Relaxed surfaces of TaRu5Si4 (R-3m)

Miller indices refer to the conventional cell with roughly a = 4.2 Å, c = 25.7 Å. A slab's termination, or an adsorbate's site, needn't be the most stable one. Unless it was free, the lattice is the bulk crystal's, which may come from another functional.

A (11-20) slab (25 Ru, 20 Si and 5 Ta atoms), relaxed in r2SCAN:
50
Lattice="7.2471 0 0 2.4157 8.6473 0 0 0 23.2682" pbc="T T F"
Ta 0 0 7.318
Si 4.916 1.713 7.318
Si 4.747 6.934 7.318
Ru 2.488 0.962 7.468
Si 2.427 3.457 7.508
Si 7.236 5.191 7.508
Ru 7.175 7.685 7.468
Ru 7.257 2.682 7.637
Ru 2.406 5.965 7.637
Ru 4.831 4.324 7.684
Ta 3.624 0 9.46
Ru 6.066 0.9 9.499
Si 1.257 1.751 9.468
Si 8.406 6.896 9.468
Ru 3.597 7.747 9.499
Si 6.048 3.468 9.575
Si 3.615 5.18 9.575
Ru 3.627 2.638 9.655
Ru 1.208 4.324 9.709
Ru 6.036 6.009 9.655
Ta 0 0 11.634
Ru 2.396 0.918 11.634
Si 4.836 1.716 11.634
Ru 7.181 2.61 11.634
Si 2.438 3.463 11.634
Ru 4.831 4.324 11.634
Si 7.225 5.184 11.634
Ru 2.482 6.037 11.634
Si 4.826 6.932 11.634
Ru 7.266 7.729 11.634
Ru 3.627 2.638 13.614
Ru 1.208 4.324 13.56
Ru 6.036 6.009 13.614
Si 6.048 3.468 13.693
Si 3.615 5.18 13.693
Ta 3.624 0 13.809
Ru 6.066 0.9 13.769
Si 1.257 1.751 13.8
Si 8.406 6.896 13.8
Ru 3.597 7.747 13.769
Ru 7.257 2.682 15.631
Ru 4.831 4.324 15.584
Ru 2.406 5.965 15.631
Ru 2.488 0.962 15.8
Si 2.427 3.457 15.761
Si 7.236 5.191 15.761
Ru 7.175 7.685 15.8
Ta 0 0 15.95
Si 4.916 1.713 15.951
Si 4.747 6.934 15.951

A (11-20) slab with H2O added as an adsorbate (2 H, 1 O, 25 Ru, 20 Si and 5 Ta atoms), relaxed in r2SCAN with the first 30 atoms held:
53
Lattice="7.2471 0 0 2.4157 8.6473 0 0 0 23.2682" pbc="T T F"
Ta 0 0 6.068
Si 4.916 1.713 6.068
Si 4.747 6.934 6.068
Ru 2.488 0.962 6.218
Ru 7.175 7.685 6.218
Si 2.427 3.457 6.258
Si 7.236 5.191 6.258
Ru 7.257 2.682 6.387
Ru 4.831 4.324 6.434
Ru 2.406 5.965 6.387
Ta 3.624 0 8.21
Ru 6.066 0.9 8.249
Si 1.257 1.751 8.218
Si 8.406 6.896 8.218
Ru 3.597 7.747 8.249
Si 6.048 3.468 8.325
Si 3.615 5.18 8.325
Ru 3.627 2.638 8.405
Ru 6.036 6.009 8.405
Ru 1.208 4.324 8.459
Ta 0 0 10.384
Ru 2.396 0.918 10.384
Si 4.836 1.716 10.384
Ru 7.181 2.61 10.384
Si 2.438 3.463 10.384
Ru 4.831 4.324 10.384
Si 7.225 5.184 10.384
Ru 2.482 6.037 10.384
Si 4.826 6.932 10.384
Ru 7.266 7.729 10.384
Ru 8.454 4.323 12.311
Ru 3.619 2.639 12.362
Si 6.048 3.464 12.438
Si 3.619 5.184 12.439
Ru 6.041 6.008 12.363
Ta 3.623 0.001 12.547
Ru 6.066 0.9 12.518
Si 1.242 1.733 12.55
Ru 3.598 7.752 12.52
Si 8.422 6.915 12.551
Ru 4.836 4.318 14.328
Ru 7.256 2.679 14.378
Ru 2.41 5.959 14.374
Ru 2.486 0.958 14.543
Si 2.423 3.461 14.496
Si 7.241 5.194 14.505
Ru 7.175 7.695 14.534
Si 4.916 1.706 14.674
Si 4.757 6.925 14.665
Ta 0.012 0.016 14.808
O 9.501 8.386 17.022
H 2.364 7.427 17.135
H 8.587 8.589 17.273

A (11-20) slab with NH3 added as an adsorbate (3 H, 1 N, 25 Ru, 20 Si and 5 Ta atoms), relaxed in r2SCAN with the first 30 atoms held:
54
Lattice="7.2471 0 0 2.4157 8.6473 0 0 0 23.2682" pbc="T T F"
Ta 0 0 6.068
Si 4.916 1.713 6.068
Si 4.747 6.934 6.068
Ru 2.488 0.962 6.218
Ru 7.175 7.685 6.218
Si 2.427 3.457 6.258
Si 7.236 5.191 6.258
Ru 7.257 2.682 6.387
Ru 4.831 4.324 6.434
Ru 2.406 5.965 6.387
Ta 3.624 0 8.21
Ru 6.066 0.9 8.249
Si 1.257 1.751 8.218
Si 8.406 6.896 8.218
Ru 3.597 7.747 8.249
Si 6.048 3.468 8.325
Si 3.615 5.18 8.325
Ru 3.627 2.638 8.405
Ru 6.036 6.009 8.405
Ru 1.208 4.324 8.459
Ta 0 0 10.384
Ru 2.396 0.918 10.384
Si 4.836 1.716 10.384
Ru 7.181 2.61 10.384
Si 2.438 3.463 10.384
Ru 4.831 4.324 10.384
Si 7.225 5.184 10.384
Ru 2.482 6.037 10.384
Si 4.826 6.932 10.384
Ru 7.266 7.729 10.384
Ru 1.208 4.324 12.309
Ru 3.619 2.64 12.364
Si 6.047 3.462 12.44
Si 3.617 5.184 12.44
Ru 6.043 6.008 12.365
Ta 3.624 0.001 12.548
Ru 6.063 0.901 12.513
Ru 3.6 7.746 12.513
Si 1.24 1.731 12.552
Si 8.423 6.917 12.553
Ru 4.832 4.322 14.328
Ru 7.257 2.684 14.378
Ru 2.408 5.962 14.378
Ru 2.484 0.953 14.542
Si 2.423 3.455 14.5
Si 7.241 5.191 14.498
Ru 7.179 7.693 14.542
Si 4.913 1.708 14.665
Si 4.755 6.93 14.659
Ta 2.418 8.643 14.818
N 2.411 8.618 17.091
H 6.964 0.879 17.448
H 9.002 7.919 17.422
H 3.334 8.394 17.448

A (1 0 -1 10) slab (25 Ru, 20 Si and 5 Ta atoms), relaxed in r2SCAN with the first 10 atoms held:
50
Lattice="4.1841 0 0 0 14.8548 0 0 0 23.617" pbc="T T F"
Ru 0 1.709 11.669
Ru 0 4.63 11.738
Ta 2.092 0.123 11.809
Si 2.092 3.115 11.78
Si 2.092 6.086 11.779
Ru 0 7.551 11.809
Si 2.092 9.015 11.838
Si 2.092 11.986 11.837
Ru 0 10.471 11.879
Ru 0 13.392 11.948
Si 2.092 6.051 7.512
Ta 2.092 8.91 7.524
Si 2.092 11.896 7.524
Si 2.092 0.136 7.583
Si 2.092 3.203 7.616
Ru 0 1.639 7.725
Ru 0 10.514 7.682
Ru 0 13.555 7.695
Ru 0 4.604 7.786
Ru 0 7.397 7.804
Si 0 0.168 9.629
Si 0 3.128 9.643
Ru 2.092 1.663 9.68
Si 0 8.975 9.664
Ta 0 11.984 9.68
Ru 2.092 13.516 9.715
Ru 2.092 4.595 9.8
Si 0 6.022 9.752
Ru 2.092 7.552 9.806
Ru 2.092 10.418 9.781
Ru 2.092 4.683 13.836
Ru 2.092 7.55 13.811
Ru 2.092 10.506 13.817
Ru 2.092 1.586 13.902
Ta 0 3.118 13.937
Si 0 9.08 13.865
Ru 2.092 13.438 13.937
Si 0 0.078 13.988
Si 0 6.126 13.953
Si 0 11.974 13.974
Ru 0 7.704 15.813
Ru 0 10.497 15.831
Ru 0 1.547 15.922
Ru 0 4.588 15.935
Ru 0 13.463 15.892
Si 2.092 0.11 16.034
Si 2.092 11.899 16.001
Si 2.092 3.205 16.093
Ta 2.092 6.191 16.093
Si 2.092 9.051 16.105

A (1 0 -1 10) slab with H2O added as an adsorbate (2 H, 1 O, 50 Ru, 40 Si and 10 Ta atoms), relaxed in r2SCAN with the first 60 atoms held:
103
Lattice="8.3682 0 0 0 14.8548 0 0 0 23.617" pbc="T T F"
Si 2.092 0.136 6.333
Si 6.276 0.136 6.333
Si 2.092 6.051 6.262
Si 6.276 6.051 6.262
Ta 2.092 8.91 6.274
Ta 6.276 8.91 6.274
Si 2.092 11.896 6.274
Si 6.276 11.896 6.274
Si 2.092 3.203 6.366
Si 6.276 3.203 6.366
Ru 0 10.514 6.432
Ru 4.184 10.514 6.432
Ru 0 13.555 6.445
Ru 4.184 13.555 6.445
Ru 0 1.639 6.475
Ru 4.184 1.639 6.475
Ru 0 4.604 6.536
Ru 4.184 4.604 6.536
Ru 0 7.397 6.554
Ru 4.184 7.397 6.554
Si 0 0.168 8.379
Si 4.184 0.168 8.379
Ru 2.092 1.663 8.43
Ru 6.276 1.663 8.43
Si 0 3.128 8.393
Si 4.184 3.128 8.393
Si 0 8.975 8.414
Si 4.184 8.975 8.414
Ta 0 11.984 8.43
Ta 4.184 11.984 8.43
Si 0 6.022 8.502
Si 4.184 6.022 8.502
Ru 2.092 10.418 8.531
Ru 6.276 10.418 8.531
Ru 2.092 13.516 8.465
Ru 6.276 13.516 8.465
Ru 2.092 4.595 8.55
Ru 6.276 4.595 8.55
Ru 2.092 7.552 8.556
Ru 6.276 7.552 8.556
Ru 0 1.709 10.419
Ru 4.184 1.709 10.419
Si 2.092 3.115 10.53
Si 6.276 3.115 10.53
Ru 0 4.63 10.488
Ru 4.184 4.63 10.488
Si 2.092 6.086 10.529
Si 6.276 6.086 10.529
Ta 2.092 0.123 10.559
Ta 6.276 0.123 10.559
Ru 0 7.551 10.559
Ru 4.184 7.551 10.559
Si 2.092 9.015 10.588
Si 6.276 9.015 10.588
Ru 0 10.471 10.629
Ru 4.184 10.471 10.629
Si 2.092 11.986 10.587
Si 6.276 11.986 10.587
Ru 0 13.392 10.698
Ru 4.184 13.392 10.698
Ru 2.092 4.684 12.582
Ru 6.277 4.685 12.583
Ru 6.276 7.548 12.562
Ru 2.092 7.554 12.563
Si 0.002 9.075 12.616
Si 4.183 9.075 12.617
Ru 2.092 10.511 12.573
Ru 6.276 10.504 12.566
Si 0 0.079 12.738
Si 4.184 0.079 12.738
Ru 2.092 1.579 12.655
Ru 6.277 1.584 12.65
Ta 0.002 3.119 12.684
Ta 4.183 3.119 12.684
Si 0.022 6.125 12.714
Si 4.162 6.124 12.713
Si 4.185 11.975 12.725
Si 8.367 11.975 12.725
Ru 2.092 13.439 12.686
Ru 6.276 13.438 12.687
Ru 0.001 7.7 14.567
Ru 4.183 7.699 14.568
Ru 4.189 10.497 14.581
Ru 8.364 10.497 14.581
Ru -0.001 13.465 14.643
Ru 4.184 13.465 14.643
Ru 4.187 1.551 14.67
Ru 8.366 1.551 14.67
Ru 0.007 4.586 14.679
Ru 4.178 4.584 14.677
Si 2.092 11.911 14.748
Si 6.277 11.909 14.75
Si 2.093 0.115 14.788
Si 6.276 0.116 14.788
Si 2.092 3.203 14.834
Si 6.278 3.206 14.843
Ta 6.276 6.181 14.83
Si 2.092 9.044 14.798
Si 6.276 9.037 14.846
Ta 2.094 6.175 14.977
O 2.071 6.301 17.206
H 1.221 6.699 17.45
H 2.76 6.937 17.453

A (1 0 -1 10) slab with H2O added as an adsorbate (2 H, 1 O, 50 Ru, 40 Si and 10 Ta atoms), relaxed in r2SCAN with the first 60 atoms held:
103
Lattice="8.3682 0 0 0 14.8548 0 0 0 23.617" pbc="T T F"
Si 2.092 0.136 6.333
Si 6.276 0.136 6.333
Si 2.092 6.051 6.262
Si 6.276 6.051 6.262
Ta 2.092 8.91 6.274
Ta 6.276 8.91 6.274
Si 2.092 11.896 6.274
Si 6.276 11.896 6.274
Si 2.092 3.203 6.366
Si 6.276 3.203 6.366
Ru 0 10.514 6.432
Ru 4.184 10.514 6.432
Ru 0 13.555 6.445
Ru 4.184 13.555 6.445
Ru 0 1.639 6.475
Ru 4.184 1.639 6.475
Ru 0 4.604 6.536
Ru 4.184 4.604 6.536
Ru 0 7.397 6.554
Ru 4.184 7.397 6.554
Si 0 0.168 8.379
Si 4.184 0.168 8.379
Ru 2.092 1.663 8.43
Ru 6.276 1.663 8.43
Si 0 3.128 8.393
Si 4.184 3.128 8.393
Si 0 8.975 8.414
Si 4.184 8.975 8.414
Ta 0 11.984 8.43
Ta 4.184 11.984 8.43
Si 0 6.022 8.502
Si 4.184 6.022 8.502
Ru 2.092 10.418 8.531
Ru 6.276 10.418 8.531
Ru 2.092 13.516 8.465
Ru 6.276 13.516 8.465
Ru 2.092 4.595 8.55
Ru 6.276 4.595 8.55
Ru 2.092 7.552 8.556
Ru 6.276 7.552 8.556
Ru 0 1.709 10.419
Ru 4.184 1.709 10.419
Si 2.092 3.115 10.53
Si 6.276 3.115 10.53
Ru 0 4.63 10.488
Ru 4.184 4.63 10.488
Si 2.092 6.086 10.529
Si 6.276 6.086 10.529
Ta 2.092 0.123 10.559
Ta 6.276 0.123 10.559
Ru 0 7.551 10.559
Ru 4.184 7.551 10.559
Si 2.092 9.015 10.588
Si 6.276 9.015 10.588
Ru 0 10.471 10.629
Ru 4.184 10.471 10.629
Si 2.092 11.986 10.587
Si 6.276 11.986 10.587
Ru 0 13.392 10.698
Ru 4.184 13.392 10.698
Ru 2.094 4.686 12.585
Ru 6.277 4.685 12.584
Ru 2.09 7.553 12.564
Ru 6.279 7.552 12.563
Si 0.004 9.074 12.613
Si 4.187 9.075 12.616
Ru 2.099 10.515 12.566
Ru 6.279 10.512 12.568
Si 4.185 0.081 12.736
Ru 2.099 1.585 12.653
Ru 6.281 1.584 12.654
Ta 0.002 3.119 12.683
Ta 4.187 3.12 12.687
Si 0 6.126 12.708
Si 4.186 6.125 12.707
Si 4.187 11.97 12.725
Si 8.365 11.985 12.747
Ru 2.051 13.445 12.703
Ru 6.301 13.443 12.693
Si 8.365 0.072 12.769
Ru 0 7.704 14.57
Ru 4.185 7.699 14.566
Ru 0.014 10.484 14.582
Ru 4.198 10.481 14.58
Ru 4.166 13.463 14.627
Ru 0.019 1.573 14.675
Ru 4.203 1.556 14.672
Ru 0 4.585 14.682
Ru 4.184 4.585 14.684
Si 2.117 11.882 14.723
Si 6.258 11.893 14.733
Ru 8.324 13.461 14.719
Si 2.113 0.128 14.761
Si 6.261 0.12 14.771
Ta 2.091 6.182 14.848
Ta 6.275 6.182 14.847
Si 2.089 3.217 14.857
Si 6.28 3.213 14.858
Si 2.092 9.035 14.867
Si 6.283 9.039 14.865
O 0.07 13.333 17.071
H 0.174 12.385 17.232
H 0.904 13.736 17.344

A (1 0 -1 10) slab with NH3 added as an adsorbate (3 H, 1 N, 50 Ru, 40 Si and 10 Ta atoms), relaxed in r2SCAN with the first 60 atoms held:
104
Lattice="8.3682 0 0 0 14.8548 0 0 0 23.617" pbc="T T F"
Si 2.092 0.136 6.333
Si 6.276 0.136 6.333
Si 2.092 6.051 6.262
Si 6.276 6.051 6.262
Ta 2.092 8.91 6.274
Ta 6.276 8.91 6.274
Si 2.092 11.896 6.274
Si 6.276 11.896 6.274
Si 2.092 3.203 6.366
Si 6.276 3.203 6.366
Ru 0 10.514 6.432
Ru 4.184 10.514 6.432
Ru 0 13.555 6.445
Ru 4.184 13.555 6.445
Ru 0 1.639 6.475
Ru 4.184 1.639 6.475
Ru 0 4.604 6.536
Ru 4.184 4.604 6.536
Ru 0 7.397 6.554
Ru 4.184 7.397 6.554
Si 0 0.168 8.379
Si 4.184 0.168 8.379
Ru 2.092 1.663 8.43
Ru 6.276 1.663 8.43
Si 0 3.128 8.393
Si 4.184 3.128 8.393
Si 0 8.975 8.414
Si 4.184 8.975 8.414
Ta 0 11.984 8.43
Ta 4.184 11.984 8.43
Si 0 6.022 8.502
Si 4.184 6.022 8.502
Ru 2.092 10.418 8.531
Ru 6.276 10.418 8.531
Ru 2.092 13.516 8.465
Ru 6.276 13.516 8.465
Ru 2.092 4.595 8.55
Ru 6.276 4.595 8.55
Ru 2.092 7.552 8.556
Ru 6.276 7.552 8.556
Ru 0 1.709 10.419
Ru 4.184 1.709 10.419
Si 2.092 3.115 10.53
Si 6.276 3.115 10.53
Ru 0 4.63 10.488
Ru 4.184 4.63 10.488
Si 2.092 6.086 10.529
Si 6.276 6.086 10.529
Ta 2.092 0.123 10.559
Ta 6.276 0.123 10.559
Ru 0 7.551 10.559
Ru 4.184 7.551 10.559
Si 2.092 9.015 10.588
Si 6.276 9.015 10.588
Ru 0 10.471 10.629
Ru 4.184 10.471 10.629
Si 2.092 11.986 10.587
Si 6.276 11.986 10.587
Ru 0 13.392 10.698
Ru 4.184 13.392 10.698
Ru 2.092 4.688 12.579
Ru 6.276 4.686 12.582
Ru 6.276 7.549 12.56
Ru 2.092 7.564 12.556
Si 0.004 9.074 12.617
Si 4.18 9.074 12.617
Ru 2.092 10.522 12.572
Ru 6.276 10.507 12.566
Si -0.001 0.079 12.739
Si 4.185 0.079 12.739
Ru 2.092 1.581 12.656
Ru 6.276 1.585 12.65
Ta 0.002 3.12 12.683
Ta 4.182 3.12 12.683
Si 0.026 6.128 12.713
Si 4.158 6.128 12.713
Si 4.185 11.975 12.725
Si 8.367 11.975 12.725
Ru 2.092 13.445 12.688
Ru 6.276 13.44 12.687
Ru 0.001 7.699 14.566
Ru 4.183 7.699 14.565
Ru 4.187 10.494 14.581
Ru 8.365 10.494 14.581
Ru 4.185 13.462 14.644
Ru 8.367 13.462 14.643
Ru 4.187 1.55 14.67
Ru 8.365 1.55 14.67
Ru 0.007 4.587 14.678
Ru 4.177 4.587 14.677
Si 2.092 11.906 14.749
Si 2.092 0.113 14.786
Si 6.276 0.116 14.785
Si 2.092 3.21 14.824
Si 6.276 3.213 14.842
Ta 6.276 6.18 14.824
Si 2.092 9.038 14.808
Si 6.276 9.037 14.845
Si 6.276 11.903 14.75
Ta 2.091 6.176 15.007
N 2.086 6.196 17.265
H 2.213 5.263 17.644
H 1.202 6.568 17.6
H 2.836 6.79 17.606

A (1 0 -1 10) slab (50 Ru, 40 Si and 10 Ta atoms), relaxed in r2SCAN with the first 60 atoms held:
100
Lattice="8.3682 0 0 0 14.8548 0 0 0 23.617" pbc="T T F"
Si 2.092 0.136 6.333
Si 6.276 0.136 6.333
Si 2.092 6.051 6.262
Si 6.276 6.051 6.262
Ta 2.092 8.91 6.274
Ta 6.276 8.91 6.274
Si 2.092 11.896 6.274
Si 6.276 11.896 6.274
Si 2.092 3.203 6.366
Si 6.276 3.203 6.366
Ru 0 10.514 6.432
Ru 4.184 10.514 6.432
Ru 0 13.555 6.445
Ru 4.184 13.555 6.445
Ru 0 1.639 6.475
Ru 4.184 1.639 6.475
Ru 0 4.604 6.536
Ru 4.184 4.604 6.536
Ru 0 7.397 6.554
Ru 4.184 7.397 6.554
Si 0 0.168 8.379
Si 4.184 0.168 8.379
Ru 2.092 1.663 8.43
Ru 6.276 1.663 8.43
Si 0 3.128 8.393
Si 4.184 3.128 8.393
Si 0 8.975 8.414
Si 4.184 8.975 8.414
Ta 0 11.984 8.43
Ta 4.184 11.984 8.43
Si 0 6.022 8.502
Si 4.184 6.022 8.502
Ru 2.092 10.418 8.531
Ru 6.276 10.418 8.531
Ru 2.092 13.516 8.465
Ru 6.276 13.516 8.465
Ru 2.092 4.595 8.55
Ru 6.276 4.595 8.55
Ru 2.092 7.552 8.556
Ru 6.276 7.552 8.556
Ru 0 1.709 10.419
Ru 4.184 1.709 10.419
Si 2.092 3.115 10.53
Si 6.276 3.115 10.53
Ru 0 4.63 10.488
Ru 4.184 4.63 10.488
Si 2.092 6.086 10.529
Si 6.276 6.086 10.529
Ta 2.092 0.123 10.559
Ta 6.276 0.123 10.559
Ru 0 7.551 10.559
Ru 4.184 7.551 10.559
Si 2.092 9.015 10.588
Si 6.276 9.015 10.588
Ru 0 10.471 10.629
Ru 4.184 10.471 10.629
Si 2.092 11.986 10.587
Si 6.276 11.986 10.587
Ru 0 13.392 10.698
Ru 4.184 13.392 10.698
Ru 2.092 4.685 12.586
Ru 6.276 4.685 12.586
Ru 2.092 7.55 12.563
Ru 6.276 7.55 12.563
Si 0.001 9.08 12.619
Si 4.183 9.08 12.619
Ru 2.092 10.506 12.568
Ru 6.276 10.507 12.568
Si 0 0.078 12.739
Si 4.184 0.077 12.739
Ru 2.092 1.585 12.651
Ru 6.276 1.584 12.651
Ta 0 3.116 12.688
Ta 4.184 3.116 12.688
Si 4.185 6.125 12.708
Si 8.367 6.125 12.708
Si 0 11.974 12.726
Si 4.184 11.974 12.726
Ru 2.092 13.439 12.687
Ru 6.276 13.439 12.687
Ru 0 7.704 14.567
Ru 4.185 7.704 14.567
Ru 0.001 10.496 14.584
Ru 4.184 10.496 14.584
Ru 0 13.463 14.643
Ru 4.184 13.463 14.643
Ru 0.001 1.549 14.671
Ru 4.184 1.549 14.671
Ru 0 4.584 14.685
Ru 4.185 4.584 14.685
Si 2.092 0.113 14.787
Si 6.276 0.112 14.788
Ta 2.092 6.184 14.846
Ta 6.276 6.183 14.848
Si 2.092 11.908 14.751
Si 6.276 11.908 14.751
Si 2.092 3.203 14.852
Si 6.276 3.204 14.852
Si 2.092 9.047 14.857
Si 6.276 9.047 14.855
